Relaxed structures from a DFT study of BN(CH3)2 adsorbed on Mo(110)

They can include metastable forms and reference structures, such as a clean host or a free molecule. Learned potentials proposed many of the starting structures, and made any amorphous part.

A slab (BC2H6Mo64N), relaxed in rev-vdW-DF2 with the first 32 atoms held:
74
Lattice="10.9074 0 0 -3.6358 10.2836 0 0 0 25" pbc="T T F"
Mo 0 0 6
Mo 2.727 0 6
Mo 5.454 0 6
Mo 8.181 0 6
Mo -0.909 2.571 6
Mo 1.818 2.571 6
Mo 4.545 2.571 6
Mo 7.272 2.571 6
Mo -1.818 5.142 6
Mo 0.909 5.142 6
Mo 3.636 5.142 6
Mo 6.363 5.142 6
Mo -2.727 7.713 6
Mo 0 7.713 6
Mo 2.727 7.713 6
Mo 5.454 7.713 6
Mo 0.909 1.285 8.226
Mo 3.636 1.285 8.226
Mo 6.363 1.285 8.226
Mo 9.089 1.285 8.226
Mo 0 3.856 8.226
Mo 2.727 3.856 8.226
Mo 5.454 3.856 8.226
Mo 8.181 3.856 8.226
Mo -0.909 6.427 8.226
Mo 1.818 6.427 8.226
Mo 4.545 6.427 8.226
Mo 7.272 6.427 8.226
Mo -1.818 8.998 8.226
Mo 0.909 8.998 8.226
Mo 3.636 8.998 8.226
Mo 6.363 8.998 8.226
Mo 2.727 0.001 10.443
Mo 4.565 2.6 10.427
Mo 8.168 7.695 10.45
Mo 5.451 0.008 10.476
Mo 8.183 0.003 10.456
Mo -0.898 2.566 10.466
Mo 1.826 2.571 10.476
Mo 7.277 2.568 10.462
Mo -1.813 5.137 10.466
Mo 0.91 5.145 10.456
Mo 3.632 5.146 10.461
Mo 6.367 5.148 10.465
Mo -0.011 7.722 10.469
Mo 2.718 7.722 10.466
Mo 5.447 7.715 10.466
Mo -3.623 10.276 10.469
Mo 0.941 1.291 12.634
Mo 6.382 1.278 12.604
Mo 9.115 1.286 12.598
Mo 5.447 3.846 12.591
Mo 0.005 3.856 12.605
Mo 2.714 3.873 12.604
Mo 8.179 3.856 12.6
Mo -0.896 6.395 12.592
Mo 4.545 6.426 12.6
Mo 7.258 6.409 12.595
Mo 1.81 6.451 12.598
Mo 0.903 9.031 12.634
Mo 3.634 9.003 12.605
Mo 6.328 9 12.592
Mo 3.649 1.304 12.652
Mo -1.848 8.955 12.66
B 2.758 0.053 14.11
N -1.528 9.414 15.025
H 0.364 0.318 15.255
H 0.177 8.172 15.255
C -0.735 8.444 15.804
C -2.71 9.834 15.803
H -1.327 7.531 15.977
H 7.537 8.969 15.975
H -0.455 8.885 16.777
H -2.39 10.246 16.777

A slab (BC2H6Mo64N), relaxed in rev-vdW-DF2 with the first 32 atoms held:
74
Lattice="10.9074 0 0 -3.6358 10.2836 0 0 0 25" pbc="T T F"
Mo 0 0 6
Mo 2.727 0 6
Mo 5.454 0 6
Mo 8.181 0 6
Mo -0.909 2.571 6
Mo 1.818 2.571 6
Mo 4.545 2.571 6
Mo 7.272 2.571 6
Mo -1.818 5.142 6
Mo 0.909 5.142 6
Mo 3.636 5.142 6
Mo 6.363 5.142 6
Mo -2.727 7.713 6
Mo 0 7.713 6
Mo 2.727 7.713 6
Mo 5.454 7.713 6
Mo 0.909 1.285 8.226
Mo 3.636 1.285 8.226
Mo 6.363 1.285 8.226
Mo 9.089 1.285 8.226
Mo 0 3.856 8.226
Mo 2.727 3.856 8.226
Mo 5.454 3.856 8.226
Mo 8.181 3.856 8.226
Mo -0.909 6.427 8.226
Mo 1.818 6.427 8.226
Mo 4.545 6.427 8.226
Mo 7.272 6.427 8.226
Mo -1.818 8.998 8.226
Mo 0.909 8.998 8.226
Mo 3.636 8.998 8.226
Mo 6.363 8.998 8.226
Mo -0.909 2.571 10.443
Mo 0.929 5.171 10.427
Mo 4.532 10.266 10.45
Mo 2.718 0.009 10.466
Mo 5.448 0.003 10.466
Mo 10.896 0.01 10.469
Mo 1.815 2.579 10.476
Mo 4.547 2.573 10.456
Mo 7.284 2.563 10.469
Mo -1.81 5.142 10.476
Mo 3.642 5.139 10.461
Mo 6.374 5.136 10.466
Mo -2.725 7.716 10.456
Mo -0.005 7.717 10.461
Mo 2.731 7.719 10.465
Mo 5.458 7.708 10.466
Mo 0.904 1.318 12.634
Mo 3.634 1.29 12.605
Mo 6.328 1.287 12.592
Mo 2.747 3.849 12.604
Mo 5.479 3.857 12.598
Mo 8.213 3.862 12.635
Mo -0.922 6.444 12.604
Mo 1.811 6.417 12.591
Mo 4.543 6.427 12.6
Mo 7.276 6.427 12.605
Mo -1.826 9.022 12.598
Mo 0.909 8.997 12.6
Mo 3.623 8.979 12.595
Mo 6.375 8.966 12.592
Mo 9.059 1.243 12.661
Mo 0.013 3.875 12.652
B -0.874 2.623 14.11
N 9.385 1.701 15.026
H 0.181 0.456 15.255
H 7.639 2.887 15.254
C 10.179 0.732 15.806
C 8.203 2.122 15.805
H 7.544 1.257 15.979
H 5.95 10.105 15.984
H 10.463 1.176 16.776
H 8.524 2.536 16.777

A slab (BC2H6Mo64N), relaxed in rev-vdW-DF2 with the first 32 atoms held:
74
Lattice="10.9074 0 0 -3.6358 10.2836 0 0 0 25" pbc="T T F"
Mo 0 0 6
Mo 2.727 0 6
Mo 5.454 0 6
Mo 8.181 0 6
Mo -0.909 2.571 6
Mo 1.818 2.571 6
Mo 4.545 2.571 6
Mo 7.272 2.571 6
Mo -1.818 5.142 6
Mo 0.909 5.142 6
Mo 3.636 5.142 6
Mo 6.363 5.142 6
Mo -2.727 7.713 6
Mo 0 7.713 6
Mo 2.727 7.713 6
Mo 5.454 7.713 6
Mo 0.909 1.285 8.226
Mo 3.636 1.285 8.226
Mo 6.363 1.285 8.226
Mo 9.089 1.285 8.226
Mo 0 3.856 8.226
Mo 2.727 3.856 8.226
Mo 5.454 3.856 8.226
Mo 8.181 3.856 8.226
Mo -0.909 6.427 8.226
Mo 1.818 6.427 8.226
Mo 4.545 6.427 8.226
Mo 7.272 6.427 8.226
Mo -1.818 8.998 8.226
Mo 0.909 8.998 8.226
Mo 3.636 8.998 8.226
Mo 6.363 8.998 8.226
Mo -1.79 5.169 10.418
Mo 1.802 10.249 10.418
Mo 2.719 0.003 10.466
Mo 8.179 0.003 10.469
Mo 10.89 0.013 10.479
Mo 1.814 2.572 10.457
Mo 4.545 2.566 10.477
Mo 7.264 2.576 10.456
Mo 9.996 2.572 10.469
Mo 0.92 5.139 10.46
Mo 3.653 5.129 10.481
Mo 6.367 5.143 10.477
Mo 0.003 7.711 10.46
Mo 2.733 7.703 10.46
Mo 5.451 7.716 10.457
Mo 8.176 7.72 10.466
Mo 6.334 1.21 12.564
Mo 0.876 1.297 12.601
Mo 3.619 1.294 12.597
Mo 0.041 3.844 12.612
Mo 2.726 3.846 12.615
Mo 8.242 3.908 12.564
Mo -0.914 6.423 12.583
Mo 1.81 6.433 12.6
Mo 4.554 6.432 12.615
Mo 7.258 6.441 12.596
Mo -1.802 8.987 12.604
Mo 0.912 9.004 12.583
Mo 3.661 8.964 12.612
Mo 6.341 9.025 12.601
Mo 9.028 1.329 12.7
Mo 5.434 3.87 12.754
B 7.045 2.731 13.997
N 6.165 3.354 14.999
H 4.935 1.646 15.237
H 7.364 5.085 15.234
C 5.248 2.528 15.813
C 6.644 4.491 15.814
H 4.36 3.114 16.094
H 5.796 5.129 16.105
H 5.766 2.19 16.729
H 7.144 4.115 16.724

A slab (BC2H6Mo64N), relaxed in rev-vdW-DF2 with the first 32 atoms held:
74
Lattice="10.9074 0 0 -3.6358 10.2836 0 0 0 25" pbc="T T F"
Mo 0 0 6
Mo 2.727 0 6
Mo 5.454 0 6
Mo 8.181 0 6
Mo -0.909 2.571 6
Mo 1.818 2.571 6
Mo 4.545 2.571 6
Mo 7.272 2.571 6
Mo -1.818 5.142 6
Mo 0.909 5.142 6
Mo 3.636 5.142 6
Mo 6.363 5.142 6
Mo -2.727 7.713 6
Mo 0 7.713 6
Mo 2.727 7.713 6
Mo 5.454 7.713 6
Mo 0.909 1.285 8.226
Mo 3.636 1.285 8.226
Mo 6.363 1.285 8.226
Mo 9.089 1.285 8.226
Mo 0 3.856 8.226
Mo 2.727 3.856 8.226
Mo 5.454 3.856 8.226
Mo 8.181 3.856 8.226
Mo -0.909 6.427 8.226
Mo 1.818 6.427 8.226
Mo 4.545 6.427 8.226
Mo 7.272 6.427 8.226
Mo -1.818 8.998 8.226
Mo 0.909 8.998 8.226
Mo 3.636 8.998 8.226
Mo 6.363 8.998 8.226
Mo 5.454 0 10.443
Mo 7.292 2.6 10.427
Mo 0.002 0.003 10.456
Mo 8.178 0.008 10.476
Mo -0.903 2.568 10.462
Mo 1.829 2.566 10.466
Mo 4.553 2.571 10.476
Mo -1.814 5.148 10.465
Mo 0.913 5.137 10.466
Mo 3.637 5.145 10.456
Mo 6.358 5.146 10.462
Mo -0.013 7.694 10.451
Mo 2.715 7.722 10.469
Mo 5.445 7.722 10.466
Mo 8.174 7.715 10.466
Mo -0.896 10.276 10.469
Mo 0.934 1.285 12.598
Mo 3.668 1.291 12.635
Mo 9.109 1.278 12.604
Mo 8.173 3.846 12.591
Mo -0.002 3.856 12.6
Mo 2.732 3.856 12.606
Mo 5.441 3.873 12.604
Mo -0.923 6.408 12.595
Mo 1.831 6.395 12.593
Mo 7.272 6.426 12.6
Mo 4.536 6.452 12.598
Mo -1.853 9 12.592
Mo 3.63 9.03 12.634
Mo 6.36 9.003 12.606
Mo 6.375 1.303 12.652
Mo 0.878 8.955 12.66
B 5.484 0.052 14.111
N 1.2 9.415 15.029
H 3.087 0.312 15.26
H 2.908 8.176 15.26
C 1.996 8.446 15.808
C 0.02 9.834 15.81
H 1.405 7.532 15.981
H -0.635 8.967 15.99
H 2.274 8.888 16.781
H 0.344 10.252 16.779
